Relaxed structures from a DFT study of the reaction Ga(CH3)3(g) → Ga(CH3)2* + CH3* (dissociative adsorption; Ga(CH3)2 goes to the N atom and CH3 to the Ga atom) at two top atoms that surface each other across a trough (bare Ga and bare N) on clean GaN(10-10)

They can include metastable forms and reference structures, such as a clean host or a free molecule. Learned potentials proposed many of the starting structures, and made any amorphous part.

A slab (C3Ga49H25N48), relaxed in r2SCAN+rVV10 with the first 48 atoms held:
125
Lattice="12.7076 0 0 0 10.3482 0 0 0 25" pbc="T T F"
H 0 4.658 6
H 3.177 4.658 6
H 6.354 4.658 6
H 9.531 4.658 6
H 0 9.832 6
H 3.177 9.832 6
H 6.354 9.832 6
H 9.531 9.832 6
H 0 2.281 6.529
H 3.177 2.281 6.529
H 6.354 2.281 6.529
H 9.531 2.281 6.529
H 0 7.455 6.529
H 3.177 7.455 6.529
H 6.354 7.455 6.529
H 9.531 7.455 6.529
Ga 0 0 7.483
Ga 3.177 0 7.483
Ga 6.354 0 7.483
Ga 9.531 0 7.483
N 0 1.949 7.483
N 3.177 1.949 7.483
N 6.354 1.949 7.483
N 9.531 1.949 7.483
Ga 0 5.174 7.483
Ga 3.177 5.174 7.483
Ga 6.354 5.174 7.483
Ga 9.531 5.174 7.483
N 0 7.123 7.483
N 3.177 7.123 7.483
N 6.354 7.123 7.483
N 9.531 7.123 7.483
Ga 1.589 2.587 8.4
Ga 4.765 2.587 8.4
Ga 7.942 2.587 8.4
Ga 11.119 2.587 8.4
N 1.589 4.536 8.4
N 4.765 4.536 8.4
N 7.942 4.536 8.4
N 11.119 4.536 8.4
Ga 1.589 7.761 8.4
Ga 4.765 7.761 8.4
Ga 7.942 7.761 8.4
Ga 11.119 7.761 8.4
N 1.589 9.71 8.4
N 4.765 9.71 8.4
N 7.942 9.71 8.4
N 11.119 9.71 8.4
N 1.59 1.923 10.22
N 4.766 1.929 10.215
N 7.941 1.923 10.22
N 11.119 1.926 10.229
Ga 1.587 5.131 10.247
Ga 4.765 5.132 10.245
Ga 7.943 5.131 10.247
Ga 11.119 5.127 10.248
N 1.59 7.099 10.224
N 4.765 7.097 10.219
N 7.941 7.099 10.224
N 11.119 7.095 10.22
Ga 1.586 10.309 10.243
Ga 4.765 10.319 10.233
Ga 7.945 10.309 10.243
Ga 11.119 10.311 10.245
Ga 0.006 2.583 11.123
Ga 3.178 2.597 11.109
Ga 6.353 2.597 11.109
Ga 9.525 2.583 11.122
Ga 3.182 7.752 11.109
Ga 6.349 7.752 11.109
Ga 9.533 7.759 11.108
Ga 12.706 7.759 11.108
N 0.001 4.518 11.163
N 3.178 4.532 11.164
N 6.353 4.532 11.163
N 9.53 4.518 11.163
N 0 9.695 11.161
N 3.187 9.689 11.154
N 6.344 9.689 11.155
N 9.531 9.695 11.161
N 0.011 1.902 13.018
N 3.179 1.912 12.965
N 6.352 1.912 12.967
N 9.52 1.901 13.017
N -0.001 7.065 12.995
N 3.197 7.086 13.012
N 6.334 7.086 13.013
N 9.532 7.065 12.995
Ga 3.151 10.327 13.031
Ga 6.38 10.327 13.032
Ga 0.005 5.115 13.09
Ga 3.185 5.122 13.096
Ga 6.346 5.122 13.096
Ga 9.527 5.115 13.089
Ga 9.534 10.303 13.087
Ga 12.704 10.303 13.087
Ga 1.586 7.88 13.629
Ga 7.945 7.879 13.629
Ga 11.12 7.885 13.637
Ga 1.608 2.709 13.697
Ga 4.765 2.698 13.678
Ga 7.924 2.71 13.695
Ga 11.12 2.713 13.65
Ga 4.765 7.904 13.686
N 1.594 4.514 13.894
N 4.766 4.5 13.901
N 7.938 4.514 13.894
N 11.119 4.506 13.889
N 1.595 9.67 13.859
N 4.765 9.747 13.906
N 7.936 9.669 13.858
N 11.119 9.677 13.89
H 2.259 0.927 15.567
H 7.267 0.907 15.584
H 3.292 2.388 15.842
Ga 4.759 0.151 15.855
H 6.24 2.372 15.854
C 3.13 1.331 16.095
C 6.395 1.314 16.108
H 5.625 8.146 16.393
H 3.843 8.165 16.383
C 4.737 8.71 16.716
H 2.889 1.331 17.163
H 6.633 1.312 17.177
H 4.731 8.677 17.807

A slab (C3Ga49H25N48), relaxed in r2SCAN+rVV10 with the first 48 atoms held:
125
Lattice="12.7076 0 0 0 10.3482 0 0 0 25" pbc="T T F"
H 0 4.658 6
H 3.177 4.658 6
H 6.354 4.658 6
H 9.531 4.658 6
H 0 9.832 6
H 3.177 9.832 6
H 6.354 9.832 6
H 9.531 9.832 6
H 0 2.281 6.529
H 3.177 2.281 6.529
H 6.354 2.281 6.529
H 9.531 2.281 6.529
H 0 7.455 6.529
H 3.177 7.455 6.529
H 6.354 7.455 6.529
H 9.531 7.455 6.529
Ga 0 0 7.483
Ga 3.177 0 7.483
Ga 6.354 0 7.483
Ga 9.531 0 7.483
N 0 1.949 7.483
N 3.177 1.949 7.483
N 6.354 1.949 7.483
N 9.531 1.949 7.483
Ga 0 5.174 7.483
Ga 3.177 5.174 7.483
Ga 6.354 5.174 7.483
Ga 9.531 5.174 7.483
N 0 7.123 7.483
N 3.177 7.123 7.483
N 6.354 7.123 7.483
N 9.531 7.123 7.483
Ga 1.589 2.587 8.4
Ga 4.765 2.587 8.4
Ga 7.942 2.587 8.4
Ga 11.119 2.587 8.4
N 1.589 4.536 8.4
N 4.765 4.536 8.4
N 7.942 4.536 8.4
N 11.119 4.536 8.4
Ga 1.589 7.761 8.4
Ga 4.765 7.761 8.4
Ga 7.942 7.761 8.4
Ga 11.119 7.761 8.4
N 1.589 9.71 8.4
N 4.765 9.71 8.4
N 7.942 9.71 8.4
N 11.119 9.71 8.4
N 1.596 1.925 10.225
N 4.765 1.923 10.219
N 7.935 1.925 10.225
N 11.119 1.925 10.219
Ga 1.589 5.13 10.246
Ga 4.765 5.13 10.245
Ga 7.942 5.13 10.246
Ga 11.119 5.134 10.246
N 1.586 7.097 10.22
N 4.765 7.097 10.221
N 7.945 7.097 10.22
N 11.119 7.099 10.224
Ga 1.59 10.31 10.246
Ga 4.765 10.313 10.237
Ga 7.941 10.31 10.246
Ga 11.119 10.308 10.241
Ga 0.002 2.589 11.105
Ga 3.189 2.588 11.124
Ga 6.342 2.588 11.124
Ga 9.529 2.589 11.105
Ga 0.001 7.76 11.113
Ga 3.172 7.754 11.102
Ga 6.358 7.754 11.103
Ga 9.53 7.76 11.113
N 0 4.524 11.163
N 3.178 4.522 11.16
N 6.353 4.522 11.16
N 9.531 4.524 11.163
N 0 9.695 11.155
N 3.188 9.692 11.166
N 6.343 9.692 11.166
N 9.531 9.696 11.155
N 3.195 1.908 13.005
N 6.335 1.908 13.005
N 9.534 1.905 12.992
N 12.704 1.905 12.991
N 0.005 7.08 13.007
N 3.164 7.072 12.99
N 6.366 7.072 12.99
N 9.526 7.08 13.007
Ga 0.002 5.131 13.089
Ga 3.181 5.116 13.084
Ga 6.35 5.116 13.084
Ga 9.528 5.131 13.09
Ga 3.167 10.315 13.061
Ga 6.364 10.315 13.062
Ga 9.536 10.309 13.073
Ga 12.702 10.309 13.073
Ga 1.591 2.714 13.63
Ga 7.94 2.715 13.631
Ga 11.119 2.728 13.634
Ga 4.765 7.829 13.616
Ga 11.119 7.897 13.642
Ga 1.589 7.903 13.66
Ga 7.942 7.903 13.659
Ga 4.765 2.713 13.781
N 1.59 4.505 13.884
N 4.766 4.532 13.901
N 7.941 4.505 13.885
N 11.119 4.518 13.89
N 1.587 9.702 13.865
N 4.766 9.651 13.916
N 7.944 9.701 13.864
N 11.119 9.69 13.883
H 3.835 1.71 15.611
H 5.668 1.712 15.603
Ga 4.764 9.72 16.011
C 4.754 1.384 16.122
H 3.087 7.727 16.1
H 6.46 7.746 16.114
H 2.206 9.24 16.382
H 7.326 9.269 16.387
C 3.139 8.716 16.584
C 6.398 8.737 16.592
H 4.758 1.888 17.089
H 3.205 8.506 17.656
H 6.332 8.535 17.665

A slab (C3Ga49H25N48), relaxed in r2SCAN+rVV10 with the first 48 atoms held:
125
Lattice="12.7076 0 0 0 10.3482 0 0 0 25" pbc="T T F"
H 0 4.658 6
H 3.177 4.658 6
H 6.354 4.658 6
H 9.531 4.658 6
H 0 9.832 6
H 3.177 9.832 6
H 6.354 9.832 6
H 9.531 9.832 6
H 0 2.281 6.529
H 3.177 2.281 6.529
H 6.354 2.281 6.529
H 9.531 2.281 6.529
H 0 7.455 6.529
H 3.177 7.455 6.529
H 6.354 7.455 6.529
H 9.531 7.455 6.529
Ga 0 0 7.483
Ga 3.177 0 7.483
Ga 6.354 0 7.483
Ga 9.531 0 7.483
N 0 1.949 7.483
N 3.177 1.949 7.483
N 6.354 1.949 7.483
N 9.531 1.949 7.483
Ga 0 5.174 7.483
Ga 3.177 5.174 7.483
Ga 6.354 5.174 7.483
Ga 9.531 5.174 7.483
N 0 7.123 7.483
N 3.177 7.123 7.483
N 6.354 7.123 7.483
N 9.531 7.123 7.483
Ga 1.589 2.587 8.4
Ga 4.765 2.587 8.4
Ga 7.942 2.587 8.4
Ga 11.119 2.587 8.4
N 1.589 4.536 8.4
N 4.765 4.536 8.4
N 7.942 4.536 8.4
N 11.119 4.536 8.4
Ga 1.589 7.761 8.4
Ga 4.765 7.761 8.4
Ga 7.942 7.761 8.4
Ga 11.119 7.761 8.4
N 1.589 9.71 8.4
N 4.765 9.71 8.4
N 7.942 9.71 8.4
N 11.119 9.71 8.4
N 1.595 1.925 10.227
N 4.764 1.924 10.22
N 7.938 1.924 10.222
N 11.119 1.925 10.221
Ga 1.589 5.132 10.246
Ga 4.766 5.132 10.245
Ga 7.943 5.132 10.245
Ga 11.119 5.134 10.246
N 1.59 7.099 10.224
N 4.765 7.098 10.221
N 7.945 7.098 10.218
N 11.119 7.099 10.224
Ga 1.587 10.309 10.244
Ga 4.765 10.312 10.236
Ga 7.94 10.309 10.246
Ga 11.116 10.308 10.242
Ga 0.002 2.589 11.107
Ga 3.187 2.591 11.123
Ga 6.347 2.589 11.115
Ga 9.53 2.589 11.106
Ga 0.001 7.761 11.111
Ga 3.178 7.755 11.112
Ga 6.358 7.754 11.102
Ga 9.53 7.76 11.112
N 0.001 4.525 11.164
N 3.178 4.525 11.164
N 6.354 4.522 11.159
N 9.532 4.524 11.163
N 3.185 9.694 11.161
N 6.343 9.693 11.165
N 9.528 9.696 11.158
N 12.705 9.696 11.154
N 3.195 1.91 13.014
N 6.345 1.906 12.993
N 9.533 1.906 12.994
N 12.706 1.907 12.994
N 0.004 7.08 13.004
N 3.177 7.075 13.008
N 6.369 7.075 12.979
N 9.528 7.081 13.007
Ga 0.002 5.132 13.09
Ga 3.181 5.12 13.089
Ga 6.356 5.123 13.082
Ga 9.53 5.132 13.091
Ga 3.159 10.316 13.052
Ga 6.36 10.313 13.06
Ga 9.528 10.309 13.079
Ga 12.696 10.31 13.071
Ga 1.591 2.717 13.639
Ga 7.94 2.717 13.635
Ga 11.119 2.727 13.636
Ga 11.12 7.898 13.641
Ga 4.781 2.717 13.735
Ga 4.783 7.83 13.651
Ga 1.59 7.902 13.652
Ga 7.941 7.9 13.659
N 1.59 4.508 13.889
N 4.77 4.528 13.898
N 7.943 4.508 13.885
N 11.12 4.518 13.892
N 1.582 9.698 13.853
N 4.748 9.662 13.895
N 7.936 9.7 13.876
N 11.115 9.69 13.884
H 4.502 1.837 15.744
H 6.266 1.447 15.76
H 5.835 7.194 15.88
Ga 4.773 9.67 15.978
H 7.101 8.437 16.063
C 5.301 1.234 16.229
C 6.077 8.168 16.339
H 2.736 8.112 16.364
H 2.188 9.787 16.458
C 3.012 9.12 16.706
H 5.341 1.615 17.251
H 6.065 7.957 17.413
H 3.101 9.053 17.795
